Relaxed surfaces of Sc2Cr3S12 (P321)

Miller indices refer to the conventional cell with roughly a = 6.2 Å, c = 20.9 Å. A slab's termination, or an adsorbate's site, needn't be the most stable one. Unless it was free, the lattice is the bulk crystal's, which may come from another functional.

A (0001) slab (6 Cr, 24 S and 4 Sc atoms, net moment 18 μB), relaxed in r2SCAN with the first 17 atoms held:
34
Lattice="6.2892 0 0 -3.1446 5.4466 0 0 0 32.278" pbc="T T F"
S 2.026 0 12.973
S -1.013 1.755 12.973
S 2.132 3.692 12.973
S 2.026 0 15.03
S -1.013 1.755 15.03
S 2.131 3.692 15.03
Sc 3.145 1.816 16.399
Sc 0 3.631 16.4
S 4.145 0 17.923
S 1.072 1.857 17.923
S -2.073 3.59 17.923
Cr -1.055 1.83 19.376
Cr 2.087 3.618 19.376
Cr -1.033 5.445 19.376
S 0 0 20.513
S 3.145 1.816 20.541
S 0 3.631 20.553
S 0 0 7.483
S 3.145 1.816 7.46
S 0 3.631 7.46
Cr 2.112 0 8.625
Cr -1.056 1.829 8.625
Cr 2.088 3.617 8.625
S 4.144 0 10.08
S 1.072 1.857 10.08
S -2.072 3.589 10.08
Sc 3.145 1.816 11.602
Sc 0 3.631 11.602
S 4.535 0.572 23.956
S 1.373 1.233 23.956
S 3.526 3.641 23.956
S -0.381 1.804 24.842
S 1.773 4.215 24.842
S -1.392 4.875 24.842

A (11-21) slab (24 Cr, 96 S and 16 Sc atoms, net moment 70 μB), relaxed in r2SCAN with the first 59 atoms held:
136
Lattice="10.8931 0 0 5.4466 21.0012 0 0 0 29.5772" pbc="T T F"
Sc 3.631 1.43 12.178
Sc 7.262 1.429 12.178
S 10.893 16.032 12.221
S 7.303 16.021 12.291
S 14.483 16.021 12.292
S 3.631 5.536 12.8
S 7.262 5.524 12.798
S 10.893 5.496 12.794
Cr 5.448 14.429 13.102
Cr 9.063 14.432 13.08
Cr 12.722 14.433 13.078
S 9.054 8.884 13.307
S 5.447 2.786 13.396
S 12.733 9.763 13.44
S 1.857 2.775 13.466
S 9.037 2.775 13.466
S 5.447 18.739 13.668
S 9.138 18.723 13.773
S 12.648 18.723 13.772
S 3.631 13.123 13.949
S 7.262 13.111 13.947
S 10.893 13.151 13.953
S 5.446 20.773 13.976
S 9.138 20.757 14.08
S 12.648 20.757 14.081
Sc 7.262 17.217 14.569
Sc 14.524 17.218 14.569
Cr 3.618 4.06 14.688
Cr 7.276 4.06 14.69
Cr 10.892 4.056 14.712
S 6.366 8.652 14.841
S 11.813 8.645 14.882
S 4.527 9.531 14.974
S 9.974 9.524 15.015
Sc 1.816 0.958 15.287
Sc 9.078 0.96 15.287
S 5.446 15.561 15.33
S 9.037 15.551 15.401
S 12.75 15.551 15.401
S 5.447 5.025 15.903
S 1.816 5.053 15.907
S 9.078 5.065 15.909
Cr 7.275 13.962 16.187
Cr 10.894 13.958 16.211
Cr 14.51 13.962 16.189
S 3.607 8.413 16.416
S 10.893 2.315 16.505
S 7.286 9.292 16.549
S 3.59 2.305 16.575
S 7.303 2.305 16.575
S 10.893 18.268 16.777
S 7.201 18.253 16.881
S 14.585 18.252 16.882
S 12.709 12.64 17.056
S 5.447 12.68 17.062
S 9.078 12.652 17.058
S 10.893 20.302 17.085
S 7.201 20.286 17.19
S 14.585 20.286 17.189
S 5.274 18.118 6.553
S 4.629 8.099 7.686
S 10.931 1.227 7.777
Sc 6.971 17.2 7.972
S 5.433 15.375 8.627
Sc 15.004 17.737 8.599
S 4.177 6.394 8.761
S 4.034 9.651 8.891
S 12.857 16.383 9.218
Sc 9.282 1.949 9.321
S 8.957 16.482 9.345
Sc 1.641 1.834 9.454
S 13.698 19.609 9.833
S 6.11 18.436 9.863
S 5.685 6.451 10.211
Cr 14.552 14.799 10.203
Cr 7.206 14.85 10.219
Cr 10.885 15.011 10.192
S 7.327 3.264 10.345
S 5.511 9.658 10.347
S 3.54 3.309 10.351
S 10.882 3.471 10.363
S 10.542 19.23 10.556
S 5.481 0.273 10.726
S 9.118 13.599 10.866
S 12.642 13.559 10.871
S 7.551 20.987 10.923
S 9.213 0.065 10.986
S 5.451 13.443 10.998
Sc 8.186 18.398 11.208
Sc 12.556 17.794 11.338
S 5.027 8.024 11.471
Cr 1.819 4.424 11.741
Cr 9.07 4.409 11.74
Cr 5.432 4.472 11.673
S 11.847 9.149 11.68
S 9.954 9.972 11.798
Cr 1.846 3.572 17.745
Cr 5.447 3.577 17.725
Cr 9.047 3.572 17.743
Sc 9.067 16.776 17.74
Sc 12.717 16.773 17.74
S 6.351 8.231 18.062
S 4.48 9.069 18.171
S 7.302 15.145 18.426
S 14.483 15.144 18.429
S 10.893 15.159 18.424
Sc 3.622 0.387 18.536
Sc 7.27 0.385 18.54
S 11.945 7.867 18.502
S 11.05 9.73 18.489
S 10.889 4.645 18.808
S 3.644 4.725 18.789
S 7.251 4.71 18.798
Cr 9.001 13.544 19.141
Cr 12.789 13.537 19.135
Cr 5.442 13.609 19.124
S 5.446 1.884 19.529
S 1.882 1.897 19.591
S 9.015 1.889 19.583
S 9.316 9.366 19.551
S 3.656 12.502 20.054
S 7.233 12.524 20.069
S 10.897 12.689 20.119
S 9.708 17.854 20.106
S 12.078 17.852 20.107
S 12.613 7.652 20.437
S 9.17 19.734 20.491
S 12.618 19.731 20.494
Cr 10.896 3.243 20.592
Cr 7.318 3.332 20.603
Cr 3.566 3.353 20.6
S 10.883 7.344 21.524
S 9.981 9.201 21.493
S 1.793 4.124 21.742
S 5.442 3.935 21.755
S 9.093 4.075 21.754
